Relaxed surfaces of PdIn2 (Fm-3m)

Miller indices refer to the conventional cell with roughly a = 6.5 Å. A slab's termination, or an adsorbate's site, needn't be the most stable one. Unless it was free, the lattice is the bulk crystal's, which may come from another functional.

A (110) slab (8 In and 4 Pd atoms), relaxed in RPBE:
12
Lattice="4.6311 0 0 0 6.5494 0 0 0 21.2867" pbc="T T F"
In 2.316 1.612 7.143
In 2.316 4.937 7.143
Pd 0 0 7.254
In 0 1.644 9.503
Pd 2.316 3.275 9.459
In 0 4.905 9.503
Pd 0 0 11.828
In 2.316 1.63 11.784
In 2.316 4.919 11.784
Pd 2.316 3.275 14.033
In 0 1.663 14.144
In 0 4.887 14.144

A (110) slab with O added as an adsorbate (16 In, 1 O and 8 Pd atoms), relaxed in RPBE with the first 12 atoms held:
25
Lattice="4.6311 6.5494 0 -4.6311 6.5494 0 0 0 21.2867" pbc="T T F"
In -2.316 4.937 5.893
In 2.316 4.937 5.893
In -2.316 8.161 5.893
In 2.316 8.161 5.893
Pd 0 0 6.004
Pd 0 6.549 6.004
Pd -2.316 3.275 8.209
Pd 2.316 3.275 8.209
In 0 1.644 8.253
In 0 4.905 8.253
In 0 8.194 8.253
In 0 11.454 8.253
In -2.33 4.93 10.519
In 2.328 4.927 10.521
In -2.33 8.166 10.517
In 2.328 8.169 10.52
Pd 0 6.548 10.63
Pd 4.63 6.548 10.556
Pd -2.319 9.816 12.72
Pd 2.312 9.826 12.719
In 0 4.873 12.931
In 0 8.221 12.931
In -0.007 1.687 12.991
In -0.007 11.406 12.99
O 4.586 6.546 14.148

A (110) slab with O added as an adsorbate (16 In, 1 O and 8 Pd atoms), relaxed in RPBE with the first 12 atoms held:
25
Lattice="4.6311 6.5494 0 -4.6311 6.5494 0 0 0 21.2867" pbc="T T F"
In -2.316 4.937 5.893
In 2.316 4.937 5.893
In -2.316 8.161 5.893
In 2.316 8.161 5.893
Pd 0 0 6.004
Pd 0 6.549 6.004
Pd -2.316 3.275 8.209
Pd 2.316 3.275 8.209
In 0 1.644 8.253
In 0 4.905 8.253
In 0 8.194 8.253
In 0 11.454 8.253
In 2.316 4.921 10.521
In -2.316 8.14 10.467
In 2.316 8.081 10.465
In -2.312 4.821 10.564
Pd -4.591 6.514 10.639
Pd -0.038 6.517 10.638
Pd 2.319 3.294 12.648
In -0.106 4.586 12.811
Pd 2.329 9.462 12.8
In 0.119 11.122 12.806
In 0.262 1.29 13.231
In -0.274 7.828 13.242
O -2.325 8.047 13.949
